Relaxed structures from a DFT study of these cases:
- a 2-atom Ir cluster on bare α-MoO3(010)
- a single Ir adatom on bare α-MoO3(010)
- a 3-atom Ir cluster on bare α-MoO3(010)
- a 4-atom Ir cluster on bare α-MoO3(010)
- a 5-atom Ir cluster on bare α-MoO3(010)
- a 6-atom Ir cluster on bare α-MoO3(010)

They can include metastable forms and reference structures, such as a clean host or a free molecule. Learned potentials proposed many of the starting structures, and made any amorphous part.

A slab (Ir3Mo18O54, net moment 1 μB), relaxed in r2SCAN+rVV10 with the first 27 atoms held:
75
Lattice="11.0355 0 0 0 11.7096 0 0 0 24.7" pbc="T T F"
O 2.754 3.767 2
O 6.432 3.767 2
O 10.111 3.767 2
O 2.754 7.671 2
O 6.432 7.671 2
O 10.111 7.671 2
O 2.754 11.574 2
O 6.432 11.574 2
O 10.111 11.574 2
Mo 2.754 3.602 3.657
Mo 6.432 3.602 3.657
Mo 10.111 3.602 3.657
Mo 2.754 7.505 3.657
Mo 6.432 7.505 3.657
Mo 10.111 7.505 3.657
Mo 2.754 11.408 3.657
Mo 6.432 11.408 3.657
Mo 10.111 11.408 3.657
O 2.754 1.868 3.876
O 6.432 1.868 3.876
O 10.111 1.868 3.876
O 2.754 5.771 3.876
O 6.432 5.771 3.876
O 10.111 5.771 3.876
O 2.754 9.674 3.876
O 6.432 9.674 3.876
O 10.111 9.674 3.876
O 4.604 0.036 4.22
O 4.585 3.891 4.181
O 8.286 3.884 4.179
O 0.898 7.745 4.216
O 4.601 7.792 4.191
O 8.268 7.798 4.193
O 0.908 11.69 4.246
O 8.272 11.704 4.151
O 0.92 3.886 4.328
O 2.788 0.032 5.804
O 2.755 7.792 5.83
O 6.435 0.012 6.004
O 10.081 0.008 6.007
O 2.792 3.948 6.005
O 10.131 3.947 6.043
O 6.407 3.951 6.031
O 6.401 7.821 6.107
O 10.085 7.777 6.089
O 0.893 9.715 6.151
O 4.606 9.825 6.182
Mo 4.599 0.284 6.398
O 0.962 1.92 6.401
O 4.63 2.029 6.432
O 8.26 2.021 6.351
O 8.244 5.9 6.39
O 8.254 9.845 6.38
Mo 0.937 11.545 6.45
Mo 0.945 4.068 6.523
O 4.562 5.997 6.534
Mo 8.293 0.246 6.597
Mo 8.278 4.147 6.597
Mo 4.606 4.222 6.616
Mo 0.956 7.904 6.611
Mo 4.501 8.134 6.575
Mo 8.258 8.073 6.614
O 0.98 5.855 6.721
O 4.164 11.607 8.083
O 0.997 3.502 8.228
O 8.307 0.14 8.261
Ir 0.892 1.506 8.268
O 4.562 3.99 8.267
O 8.311 3.996 8.258
O 8.282 7.936 8.275
O 0.765 8.16 8.392
O 4.612 8.26 8.411
O 0.4 11.27 8.386
Ir 2.691 8.553 8.461
Ir 2.341 10.995 8.49

A slab (Ir3Mo18O54, net moment 1 μB), relaxed in r2SCAN+rVV10 with the first 27 atoms held:
75
Lattice="11.0355 0 0 0 11.7096 0 0 0 24.7" pbc="T T F"
O 2.754 3.767 2
O 6.432 3.767 2
O 10.111 3.767 2
O 2.754 7.671 2
O 6.432 7.671 2
O 10.111 7.671 2
O 2.754 11.574 2
O 6.432 11.574 2
O 10.111 11.574 2
Mo 2.754 3.602 3.657
Mo 6.432 3.602 3.657
Mo 10.111 3.602 3.657
Mo 2.754 7.505 3.657
Mo 6.432 7.505 3.657
Mo 10.111 7.505 3.657
Mo 2.754 11.408 3.657
Mo 6.432 11.408 3.657
Mo 10.111 11.408 3.657
O 2.754 1.868 3.876
O 6.432 1.868 3.876
O 10.111 1.868 3.876
O 2.754 5.771 3.876
O 6.432 5.771 3.876
O 10.111 5.771 3.876
O 2.754 9.674 3.876
O 6.432 9.674 3.876
O 10.111 9.674 3.876
O 0.911 3.899 4.215
O 8.289 3.9 4.21
O 4.574 3.959 4.19
O 0.912 7.802 4.202
O 4.592 7.799 4.223
O 8.271 7.79 4.223
O 0.895 11.7 4.243
O 4.613 11.669 4.169
O 8.28 11.698 4.229
O 2.796 0.015 5.79
O 4.588 2.033 5.819
O 6.43 3.907 5.779
O 2.758 7.789 6.04
O 6.418 7.793 6.037
O 6.413 0.015 6.124
O 2.73 3.868 6.09
O 10.111 3.882 6.108
O 10.108 7.814 6.058
O 10.117 11.681 6.158
O 0.933 1.968 6.36
O 8.267 2.031 6.381
O 4.595 5.817 6.41
O 8.237 5.851 6.414
O 0.912 5.951 6.386
O 0.971 9.829 6.396
O 8.244 9.82 6.399
Mo 4.562 0.426 6.537
Mo 4.657 4.088 6.537
O 4.559 9.854 6.47
Mo 1.036 0.264 6.568
Mo 8.296 0.282 6.626
Mo 8.173 4.123 6.594
Mo 0.901 4.204 6.591
Mo 0.919 8.076 6.594
Mo 4.585 8.117 6.579
Mo 8.259 8.086 6.573
O 0.923 3.995 8.248
O 4.586 7.852 8.228
O 8.248 7.875 8.228
O 8.262 0.149 8.289
O 0.931 7.929 8.254
O 0.889 0.125 8.409
O 8.273 3.972 8.416
O 4.796 0.091 8.481
Ir 2.796 0.232 8.464
Ir 4.457 2.069 8.477
Ir 6.361 3.808 8.45
O 4.362 4.014 8.493

A slab (Ir3Mo18O54, net moment 3 μB), relaxed in r2SCAN+rVV10 with the first 27 atoms held:
75
Lattice="11.0355 0 0 0 11.7096 0 0 0 24.7" pbc="T T F"
O 2.754 3.767 2
O 6.432 3.767 2
O 10.111 3.767 2
O 2.754 7.671 2
O 6.432 7.671 2
O 10.111 7.671 2
O 2.754 11.574 2
O 6.432 11.574 2
O 10.111 11.574 2
Mo 2.754 3.602 3.657
Mo 6.432 3.602 3.657
Mo 10.111 3.602 3.657
Mo 2.754 7.505 3.657
Mo 6.432 7.505 3.657
Mo 10.111 7.505 3.657
Mo 2.754 11.408 3.657
Mo 6.432 11.408 3.657
Mo 10.111 11.408 3.657
O 2.754 1.868 3.876
O 6.432 1.868 3.876
O 10.111 1.868 3.876
O 2.754 5.771 3.876
O 6.432 5.771 3.876
O 10.111 5.771 3.876
O 2.754 9.674 3.876
O 6.432 9.674 3.876
O 10.111 9.674 3.876
O 4.593 3.868 4.184
O 4.593 7.764 4.186
O 0.911 11.656 4.236
O 4.593 11.676 4.201
O 8.275 11.657 4.235
O 0.913 3.864 4.284
O 8.273 3.865 4.282
O 0.913 7.73 4.299
O 8.273 7.732 4.3
O 6.424 -0.001 6.044
O 2.768 3.874 6.034
O 6.417 3.873 6.032
O 10.112 3.902 5.992
O 2.772 7.804 6.023
O 6.416 7.8 6.024
O 10.11 7.775 5.99
O 2.763 11.706 6.046
O 10.11 11.695 6.088
O 0.924 1.961 6.443
O 4.591 2.013 6.378
O 8.266 1.965 6.441
O 4.593 5.893 6.355
O 0.93 9.733 6.441
O 8.257 9.739 6.442
O 4.595 9.798 6.379
Mo 0.92 3.774 6.492
Mo 8.265 3.786 6.494
Mo 0.923 7.931 6.474
Mo 8.265 7.942 6.472
Mo 0.916 0.001 6.619
Mo 8.271 0.015 6.618
Mo 4.593 0.249 6.584
Mo 4.593 4.138 6.59
O 1.006 5.841 6.641
O 8.181 5.835 6.64
Mo 4.594 8.047 6.586
O 4.592 0.092 8.246
O 0.703 3.942 8.25
O 0.702 7.752 8.235
O 8.483 7.752 8.231
O 4.593 7.881 8.25
O 0.881 0.004 8.28
O 8.306 0.008 8.279
O 8.482 3.942 8.253
O 4.594 4.008 8.256
Ir 0.413 5.854 8.649
Ir 8.772 5.855 8.649
Ir 10.111 5.863 10.57

A slab (Ir3Mo18O54, net moment 1 μB), relaxed in PBEsol with the first 27 atoms held:
75
Lattice="11.0355 0 0 0 11.7096 0 0 0 24.7" pbc="T T F"
O 2.754 3.767 2
O 6.432 3.767 2
O 10.111 3.767 2
O 2.754 7.671 2
O 6.432 7.671 2
O 10.111 7.671 2
O 2.754 11.574 2
O 6.432 11.574 2
O 10.111 11.574 2
Mo 2.754 3.602 3.657
Mo 6.432 3.602 3.657
Mo 10.111 3.602 3.657
Mo 2.754 7.505 3.657
Mo 6.432 7.505 3.657
Mo 10.111 7.505 3.657
Mo 2.754 11.408 3.657
Mo 6.432 11.408 3.657
Mo 10.111 11.408 3.657
O 2.754 1.868 3.876
O 6.432 1.868 3.876
O 10.111 1.868 3.876
O 2.754 5.771 3.876
O 6.432 5.771 3.876
O 10.111 5.771 3.876
O 2.754 9.674 3.876
O 6.432 9.674 3.876
O 10.111 9.674 3.876
O 0.913 3.896 4.208
O 8.284 3.896 4.212
O 4.574 3.955 4.192
O 0.912 7.799 4.199
O 4.592 7.795 4.209
O 8.271 7.788 4.219
O 0.897 11.698 4.248
O 4.612 11.669 4.17
O 8.28 11.694 4.215
O 2.799 0.01 5.789
O 4.587 2.028 5.823
O 6.428 3.91 5.775
O 2.761 7.787 6.043
O 6.416 7.791 6.039
O 6.418 0.008 6.131
O 2.731 3.869 6.088
O 10.108 3.878 6.079
O 10.108 7.814 6.05
O 10.121 11.677 6.155
O 0.931 1.964 6.357
O 8.27 2.017 6.388
O 4.593 5.813 6.423
O 8.242 5.846 6.419
O 0.911 5.945 6.381
O 0.973 9.823 6.416
O 8.246 9.815 6.408
Mo 4.569 0.408 6.528
Mo 4.654 4.073 6.531
O 4.562 9.846 6.476
Mo 1.037 0.25 6.557
Mo 8.302 0.261 6.627
Mo 8.175 4.107 6.572
Mo 0.899 4.19 6.571
Mo 0.919 8.059 6.587
Mo 4.585 8.102 6.58
Mo 8.26 8.07 6.567
O 0.897 3.982 8.233
O 4.588 7.842 8.233
O 8.258 7.858 8.226
O 8.282 0.13 8.293
O 0.919 7.901 8.251
O 0.905 0.128 8.41
Ir 2.796 0.236 8.448
Ir 6.38 3.779 8.432
O 8.273 3.95 8.406
O 4.787 0.097 8.483
Ir 4.464 2.068 8.459
O 4.393 4.004 8.498

A slab (Ir3Mo18O54, net moment 1 μB), relaxed in rev-vdW-DF2 with the first 27 atoms held:
75
Lattice="11.0355 0 0 0 11.7096 0 0 0 24.7" pbc="T T F"
O 2.754 3.767 2
O 6.432 3.767 2
O 10.111 3.767 2
O 2.754 7.671 2
O 6.432 7.671 2
O 10.111 7.671 2
O 2.754 11.574 2
O 6.432 11.574 2
O 10.111 11.574 2
Mo 2.754 3.602 3.657
Mo 6.432 3.602 3.657
Mo 10.111 3.602 3.657
Mo 2.754 7.505 3.657
Mo 6.432 7.505 3.657
Mo 10.111 7.505 3.657
Mo 2.754 11.408 3.657
Mo 6.432 11.408 3.657
Mo 10.111 11.408 3.657
O 2.754 1.868 3.876
O 6.432 1.868 3.876
O 10.111 1.868 3.876
O 2.754 5.771 3.876
O 6.432 5.771 3.876
O 10.111 5.771 3.876
O 2.754 9.674 3.876
O 6.432 9.674 3.876
O 10.111 9.674 3.876
O 0.912 3.899 4.227
O 8.288 3.899 4.221
O 4.575 3.956 4.202
O 0.912 7.802 4.215
O 4.593 7.801 4.234
O 8.271 7.791 4.235
O 4.613 11.671 4.179
O 8.279 11.699 4.242
O 0.895 11.701 4.255
O 2.797 0.002 5.826
O 6.43 3.892 5.818
O 4.587 2.025 5.863
O 2.73 3.858 6.134
O 10.111 3.869 6.148
O 2.759 7.777 6.081
O 6.417 7.778 6.077
O 10.107 7.803 6.099
O 6.414 0.003 6.171
O 10.118 11.667 6.201
O 0.934 1.96 6.411
O 8.267 2.019 6.435
O 0.911 5.941 6.429
O 0.97 9.819 6.444
O 8.242 9.81 6.442
O 4.595 5.814 6.454
O 8.24 5.846 6.457
O 4.562 9.846 6.514
Mo 1.034 0.238 6.615
Mo 4.563 0.403 6.586
Mo 4.656 4.069 6.584
Mo 8.176 4.102 6.64
Mo 0.9 4.181 6.646
Mo 0.919 8.05 6.648
Mo 4.585 8.095 6.634
Mo 8.258 8.062 6.627
Mo 8.298 0.255 6.684
O 0.916 3.989 8.318
O 4.586 7.845 8.298
O 0.929 7.916 8.323
O 8.248 7.868 8.297
O 8.271 0.132 8.359
O 0.881 0.107 8.47
O 4.801 0.075 8.544
Ir 2.792 0.203 8.528
Ir 4.454 2.062 8.536
Ir 6.369 3.802 8.515
O 8.285 3.962 8.476
O 4.363 4.016 8.554

A slab (Ir3Mo18O54, net moment 3 μB), relaxed in PBEsol with the first 27 atoms held:
75
Lattice="11.0355 0 0 0 11.7096 0 0 0 24.7" pbc="T T F"
O 2.754 3.767 2
O 6.432 3.767 2
O 10.111 3.767 2
O 2.754 7.671 2
O 6.432 7.671 2
O 10.111 7.671 2
O 2.754 11.574 2
O 6.432 11.574 2
O 10.111 11.574 2
Mo 2.754 3.602 3.657
Mo 6.432 3.602 3.657
Mo 10.111 3.602 3.657
Mo 2.754 7.505 3.657
Mo 6.432 7.505 3.657
Mo 10.111 7.505 3.657
Mo 2.754 11.408 3.657
Mo 6.432 11.408 3.657
Mo 10.111 11.408 3.657
O 2.754 1.868 3.876
O 6.432 1.868 3.876
O 10.111 1.868 3.876
O 2.754 5.771 3.876
O 6.432 5.771 3.876
O 10.111 5.771 3.876
O 2.754 9.674 3.876
O 6.432 9.674 3.876
O 10.111 9.674 3.876
O 4.593 3.864 4.166
O 4.593 7.759 4.166
O 0.908 11.66 4.225
O 4.593 11.673 4.187
O 8.278 11.66 4.225
O 0.91 3.865 4.279
O 8.276 3.866 4.277
O 0.91 7.736 4.29
O 8.276 7.737 4.291
O 6.429 0 6.037
O 2.767 3.873 6.02
O 6.418 3.873 6.019
O 10.111 3.894 5.978
O 2.773 7.801 6.008
O 6.414 7.799 6.007
O 10.11 7.785 5.98
O 2.757 11.706 6.039
O 10.111 11.685 6.094
O 4.592 2.002 6.381
O 4.593 5.881 6.366
O 4.595 9.79 6.379
O 0.92 1.949 6.463
O 8.269 1.953 6.464
Mo 0.921 3.766 6.465
Mo 8.265 3.775 6.467
Mo 0.924 7.916 6.455
Mo 8.263 7.926 6.453
O 0.931 9.733 6.463
O 8.255 9.737 6.462
Mo 4.593 0.221 6.579
Mo 4.593 4.109 6.587
O 0.99 5.841 6.641
O 8.197 5.836 6.641
Mo 4.593 8.023 6.579
Mo 0.918 11.694 6.62
Mo 8.268 11.706 6.62
O 4.594 0.072 8.244
O 0.691 3.978 8.235
O 8.495 3.98 8.238
O 0.698 7.708 8.229
O 8.488 7.71 8.226
O 4.593 7.87 8.248
O 4.594 3.982 8.256
O 0.903 11.706 8.289
O 8.282 11.707 8.289
Ir 0.408 5.846 8.653
Ir 8.778 5.85 8.652
Ir 10.11 5.857 10.57

A slab (Ir3Mo18O54, net moment 3 μB), relaxed in rev-vdW-DF2 with the first 27 atoms held:
75
Lattice="11.0355 0 0 0 11.7096 0 0 0 24.7" pbc="T T F"
O 2.754 3.767 2
O 6.432 3.767 2
O 10.111 3.767 2
O 2.754 7.671 2
O 6.432 7.671 2
O 10.111 7.671 2
O 2.754 11.574 2
O 6.432 11.574 2
O 10.111 11.574 2
Mo 2.754 3.602 3.657
Mo 6.432 3.602 3.657
Mo 10.111 3.602 3.657
Mo 2.754 7.505 3.657
Mo 6.432 7.505 3.657
Mo 10.111 7.505 3.657
Mo 2.754 11.408 3.657
Mo 6.432 11.408 3.657
Mo 10.111 11.408 3.657
O 2.754 1.868 3.876
O 6.432 1.868 3.876
O 10.111 1.868 3.876
O 2.754 5.771 3.876
O 6.432 5.771 3.876
O 10.111 5.771 3.876
O 2.754 9.674 3.876
O 6.432 9.674 3.876
O 10.111 9.674 3.876
O 4.593 3.874 4.176
O 4.593 7.77 4.176
O 0.909 11.67 4.233
O 4.593 11.684 4.201
O 8.277 11.671 4.233
O 0.91 3.873 4.293
O 8.276 3.873 4.291
O 0.91 7.746 4.302
O 8.276 7.747 4.302
O 2.766 3.875 6.05
O 6.419 3.874 6.048
O 10.111 3.911 6.005
O 2.772 7.796 6.039
O 6.415 7.795 6.038
O 10.11 7.767 6.012
O 2.756 11.704 6.079
O 6.431 11.706 6.077
O 10.111 11.681 6.124
O 4.592 2.002 6.425
O 4.593 5.879 6.405
O 4.595 9.787 6.423
O 0.916 1.95 6.499
O 8.271 1.952 6.499
Mo 0.921 3.774 6.518
Mo 8.265 3.781 6.52
Mo 0.924 7.904 6.511
Mo 8.262 7.912 6.509
O 0.927 9.734 6.503
O 8.257 9.737 6.502
Mo 4.593 0.206 6.641
Mo 4.593 4.095 6.646
Mo 4.593 8.007 6.639
O 0.991 5.841 6.692
O 8.194 5.838 6.691
Mo 0.917 11.692 6.681
Mo 8.269 11.702 6.68
O 4.594 0.074 8.316
O 0.703 3.96 8.301
O 4.594 3.988 8.325
O 8.483 3.961 8.302
O 0.71 7.724 8.296
O 8.475 7.727 8.293
O 4.593 7.866 8.316
O 0.901 0.001 8.358
O 8.285 0.002 8.357
Ir 0.423 5.845 8.746
Ir 8.762 5.848 8.745
Ir 10.11 5.859 10.668

A slab (Ir4Mo18O54), relaxed in r2SCAN+rVV10 with the first 27 atoms held:
76
Lattice="11.0355 0 0 0 11.7096 0 0 0 24.7" pbc="T T F"
O 2.754 3.767 2
O 6.432 3.767 2
O 10.111 3.767 2
O 2.754 7.671 2
O 6.432 7.671 2
O 10.111 7.671 2
O 2.754 11.574 2
O 6.432 11.574 2
O 10.111 11.574 2
Mo 2.754 3.602 3.657
Mo 6.432 3.602 3.657
Mo 10.111 3.602 3.657
Mo 2.754 7.505 3.657
Mo 6.432 7.505 3.657
Mo 10.111 7.505 3.657
Mo 2.754 11.408 3.657
Mo 6.432 11.408 3.657
Mo 10.111 11.408 3.657
O 2.754 1.868 3.876
O 6.432 1.868 3.876
O 10.111 1.868 3.876
O 2.754 5.771 3.876
O 6.432 5.771 3.876
O 10.111 5.771 3.876
O 2.754 9.674 3.876
O 6.432 9.674 3.876
O 10.111 9.674 3.876
O 4.615 0.008 4.234
O 0.899 0.053 4.184
O 0.919 3.879 4.207
O 4.597 3.892 4.242
O 8.266 3.902 4.205
O 0.921 7.78 4.173
O 8.234 7.798 4.221
O 8.266 11.696 4.218
O 4.616 7.787 4.272
O 2.745 0.015 5.766
O 10.097 7.879 5.803
O 0.978 9.834 5.832
O 2.713 7.703 5.916
O 10.114 3.834 6.032
O 2.765 3.912 6.043
O 6.426 3.95 6.075
O 6.454 11.682 6.126
O 10.108 11.693 6.064
O 4.62 9.804 6.224
O 8.247 2.048 6.343
O 0.828 5.909 6.268
O 0.965 1.922 6.439
O 6.51 7.807 6.394
Mo 0.968 0.175 6.527
O 4.585 1.932 6.472
Mo 0.908 4.198 6.549
O 8.377 5.923 6.458
O 4.575 5.973 6.541
Mo 0.893 8.201 6.488
O 8.339 9.802 6.51
Mo 4.491 0.205 6.567
Mo 8.26 0.311 6.596
Mo 4.592 4.216 6.601
Mo 8.293 4.17 6.6
Mo 4.465 8.117 6.652
Mo 8.355 8.087 6.708
O 4.56 3.935 8.245
O 0.902 4.087 8.218
O 8.341 0.166 8.262
O 8.308 3.974 8.257
O 1.263 7.342 8.343
Ir 2.72 11.449 8.431
O 4.638 11.542 8.37
O 0.822 0.283 8.519
O 8.454 7.94 8.538
Ir 10.403 7.888 8.508
O 4.547 8.198 8.456
Ir 2.655 8.791 8.453
Ir 0.524 10.02 8.508

A slab (Ir4Mo18O54, net moment 2 μB), relaxed in r2SCAN+rVV10 with the first 27 atoms held:
76
Lattice="11.0355 0 0 0 11.7096 0 0 0 24.7" pbc="T T F"
O 2.754 3.767 2
O 6.432 3.767 2
O 10.111 3.767 2
O 2.754 7.671 2
O 6.432 7.671 2
O 10.111 7.671 2
O 2.754 11.574 2
O 6.432 11.574 2
O 10.111 11.574 2
Mo 2.754 3.602 3.657
Mo 6.432 3.602 3.657
Mo 10.111 3.602 3.657
Mo 2.754 7.505 3.657
Mo 6.432 7.505 3.657
Mo 10.111 7.505 3.657
Mo 2.754 11.408 3.657
Mo 6.432 11.408 3.657
Mo 10.111 11.408 3.657
O 2.754 1.868 3.876
O 6.432 1.868 3.876
O 10.111 1.868 3.876
O 2.754 5.771 3.876
O 6.432 5.771 3.876
O 10.111 5.771 3.876
O 2.754 9.674 3.876
O 6.432 9.674 3.876
O 10.111 9.674 3.876
O 4.593 7.796 4.138
O 4.588 11.704 4.131
O 0.914 3.894 4.197
O 4.595 3.896 4.186
O 8.273 3.906 4.192
O 0.902 7.807 4.242
O 0.9 11.69 4.24
O 8.28 0.006 4.257
O 8.292 7.802 4.256
O 2.759 0.018 5.93
O 6.386 0.038 5.889
O 2.781 7.793 5.942
O 6.407 7.779 5.939
O 2.748 3.889 6.025
O 6.458 3.907 6.03
O 10.104 3.965 5.983
O 10.115 11.634 6.032
O 10.134 7.839 6.082
O 0.797 1.958 6.305
O 8.408 2.027 6.301
O 4.593 5.899 6.344
O 4.607 9.822 6.306
O 8.135 9.809 6.277
O 4.596 2.026 6.359
O 0.929 5.909 6.391
O 8.3 5.968 6.415
Mo 4.572 0.264 6.539
Mo 8.223 0.319 6.478
Mo 0.978 7.995 6.521
Mo 4.618 8.069 6.539
Mo 8.266 8.092 6.549
O 1.003 9.783 6.482
Mo 0.921 0.229 6.575
Mo 0.912 4.133 6.553
Mo 4.59 4.15 6.583
Mo 8.28 4.212 6.554
O 4.545 0.071 8.193
O 1.63 0.436 8.249
O 7.403 0.458 8.164
O 0.892 3.923 8.21
O 4.58 4.028 8.245
O 8.306 3.979 8.209
O 7.532 7.832 8.239
O 4.561 7.938 8.201
O 1.157 7.778 8.277
Ir 8.867 11.116 8.78
Ir 9.015 8.794 8.999
Ir 0.122 11.356 9.169
Ir 0.239 9.046 9.459

A slab (Ir4Mo18O54, net moment 2 μB), relaxed in r2SCAN+rVV10 with the first 27 atoms held:
76
Lattice="11.0355 0 0 0 11.7096 0 0 0 24.7" pbc="T T F"
O 2.754 3.767 2
O 6.432 3.767 2
O 10.111 3.767 2
O 2.754 7.671 2
O 6.432 7.671 2
O 10.111 7.671 2
O 2.754 11.574 2
O 6.432 11.574 2
O 10.111 11.574 2
Mo 2.754 3.602 3.657
Mo 6.432 3.602 3.657
Mo 10.111 3.602 3.657
Mo 2.754 7.505 3.657
Mo 6.432 7.505 3.657
Mo 10.111 7.505 3.657
Mo 2.754 11.408 3.657
Mo 6.432 11.408 3.657
Mo 10.111 11.408 3.657
O 2.754 1.868 3.876
O 6.432 1.868 3.876
O 10.111 1.868 3.876
O 2.754 5.771 3.876
O 6.432 5.771 3.876
O 10.111 5.771 3.876
O 2.754 9.674 3.876
O 6.432 9.674 3.876
O 10.111 9.674 3.876
O 0.92 3.881 4.225
O 4.593 3.889 4.202
O 8.267 3.881 4.224
O 0.913 7.803 4.242
O 4.593 7.8 4.151
O 8.273 7.803 4.243
O 0.91 11.683 4.208
O 4.593 11.704 4.178
O 8.277 11.683 4.208
O 10.111 3.795 5.936
O 2.784 7.747 5.95
O 6.402 7.746 5.95
O 10.111 7.897 5.929
O 2.774 11.707 6.02
O 6.413 11.706 6.019
O 10.111 0.054 6.064
O 2.738 3.984 6.096
O 6.448 3.986 6.095
O 4.594 9.781 6.346
O 0.987 1.979 6.374
O 4.594 2.043 6.375
O 8.198 1.98 6.372
O 0.731 5.866 6.433
O 4.593 5.924 6.368
O 8.455 5.864 6.432
O 0.932 9.783 6.462
O 8.255 9.784 6.463
Mo 0.916 0.136 6.608
Mo 8.271 0.141 6.607
Mo 4.593 0.272 6.566
Mo 0.884 3.865 6.56
Mo 8.303 3.871 6.559
Mo 4.593 4.164 6.614
Mo 1.016 8.015 6.585
Mo 4.593 8.035 6.575
Mo 8.171 8.018 6.584
Ir 10.111 6.554 7.482
O 4.593 0.103 8.227
O 4.593 7.901 8.239
O 0.874 0.091 8.272
O 8.314 0.093 8.271
O 0.531 3.854 8.264
O 8.656 3.855 8.263
O 4.594 4.039 8.279
O 1.589 7.919 8.298
O 7.596 7.918 8.297
Ir 10.11 4.983 9.301
Ir 0.323 7.095 9.564
Ir 8.861 7.094 9.563

A slab (Ir4Mo18O54), relaxed in r2SCAN+rVV10 with the first 27 atoms held:
76
Lattice="11.0355 0 0 0 11.7096 0 0 0 24.7" pbc="T T F"
O 2.754 3.767 2
O 6.432 3.767 2
O 10.111 3.767 2
O 2.754 7.671 2
O 6.432 7.671 2
O 10.111 7.671 2
O 2.754 11.574 2
O 6.432 11.574 2
O 10.111 11.574 2
Mo 2.754 3.602 3.657
Mo 6.432 3.602 3.657
Mo 10.111 3.602 3.657
Mo 2.754 7.505 3.657
Mo 6.432 7.505 3.657
Mo 10.111 7.505 3.657
Mo 2.754 11.408 3.657
Mo 6.432 11.408 3.657
Mo 10.111 11.408 3.657
O 2.754 1.868 3.876
O 6.432 1.868 3.876
O 10.111 1.868 3.876
O 2.754 5.771 3.876
O 6.432 5.771 3.876
O 10.111 5.771 3.876
O 2.754 9.674 3.876
O 6.432 9.674 3.876
O 10.111 9.674 3.876
O 0.938 3.884 4.09
O 8.239 3.874 4.245
O 4.587 7.787 4.184
O 8.275 7.765 4.189
O 0.915 11.685 4.249
O 4.583 11.695 4.195
O 8.268 11.683 4.197
O 4.625 3.897 4.305
O 0.911 7.886 4.257
O 10.204 3.914 5.783
O 0.866 5.913 5.875
O 2.708 3.887 5.996
O 2.74 7.823 5.958
O 10.129 7.831 5.999
O 10.126 11.625 5.979
O 6.414 0.029 6.063
O 6.409 7.741 6.069
O 2.702 11.677 6.068
O 0.902 2.033 6.175
O 6.451 3.906 6.339
O 4.54 2.004 6.408
O 4.514 5.851 6.386
O 8.238 9.725 6.423
O 4.595 9.817 6.378
Mo 0.864 0.344 6.487
O 8.387 2.022 6.451
Mo 0.935 4.3 6.473
O 8.383 5.785 6.506
Mo 0.902 8.034 6.465
Mo 4.576 0.218 6.611
Mo 4.656 4.104 6.569
Mo 8.264 7.686 6.648
Mo 4.592 8.043 6.569
Mo 8.255 11.544 6.602
Mo 8.496 3.807 6.676
O 0.936 9.745 6.808
O 0.94 7.197 8.066
O 4.538 7.859 8.229
O 8.303 0.015 8.256
O 4.567 0.085 8.276
O 0.589 0.557 8.258
O 8.293 7.798 8.303
O 4.43 3.979 8.356
O 8.527 3.841 8.532
Ir 10.44 3.75 8.579
Ir 1.264 5.315 8.651
Ir 2.804 3.665 9.347
Ir 0.968 2.093 9.377
O 1.892 2.878 10.82

A slab (Ir4Mo18O54), relaxed in PBEsol with the first 27 atoms held:
76
Lattice="11.0355 0 0 0 11.7096 0 0 0 24.7" pbc="T T F"
O 2.754 3.767 2
O 6.432 3.767 2
O 10.111 3.767 2
O 2.754 7.671 2
O 6.432 7.671 2
O 10.111 7.671 2
O 2.754 11.574 2
O 6.432 11.574 2
O 10.111 11.574 2
Mo 2.754 3.602 3.657
Mo 6.432 3.602 3.657
Mo 10.111 3.602 3.657
Mo 2.754 7.505 3.657
Mo 6.432 7.505 3.657
Mo 10.111 7.505 3.657
Mo 2.754 11.408 3.657
Mo 6.432 11.408 3.657
Mo 10.111 11.408 3.657
O 2.754 1.868 3.876
O 6.432 1.868 3.876
O 10.111 1.868 3.876
O 2.754 5.771 3.876
O 6.432 5.771 3.876
O 10.111 5.771 3.876
O 2.754 9.674 3.876
O 6.432 9.674 3.876
O 10.111 9.674 3.876
O 0.899 0.049 4.187
O 4.613 0.003 4.231
O 0.918 3.877 4.202
O 4.596 3.888 4.236
O 8.266 3.899 4.199
O 0.92 7.779 4.173
O 8.235 7.795 4.221
O 8.268 11.692 4.208
O 4.618 7.784 4.27
O 2.742 0.015 5.761
O 10.102 7.871 5.8
O 0.971 9.829 5.832
O 2.716 7.709 5.9
O 10.114 3.84 6.026
O 2.763 3.907 6.036
O 6.426 3.95 6.072
O 6.455 11.682 6.112
O 10.109 11.691 6.057
O 4.619 9.797 6.244
O 8.251 2.043 6.344
O 0.835 5.905 6.278
O 6.502 7.803 6.415
Mo 0.969 0.155 6.519
O 0.958 1.909 6.455
O 4.585 1.919 6.481
Mo 0.91 4.183 6.541
O 8.372 5.919 6.471
Mo 0.901 8.182 6.471
O 8.339 9.792 6.522
Mo 4.497 0.176 6.553
Mo 8.262 0.296 6.584
Mo 4.591 4.19 6.601
Mo 8.291 4.154 6.594
O 4.569 5.96 6.566
Mo 4.48 8.09 6.65
Mo 8.363 8.068 6.707
O 4.551 3.907 8.248
O 0.905 4.061 8.213
O 8.33 0.157 8.255
O 8.306 3.953 8.254
O 1.232 7.333 8.349
Ir 2.657 8.734 8.443
Ir 2.739 11.377 8.412
O 4.635 11.529 8.371
O 0.857 0.237 8.516
Ir 10.381 7.881 8.494
O 4.537 8.214 8.47
Ir 0.533 9.988 8.5
O 8.456 7.927 8.552
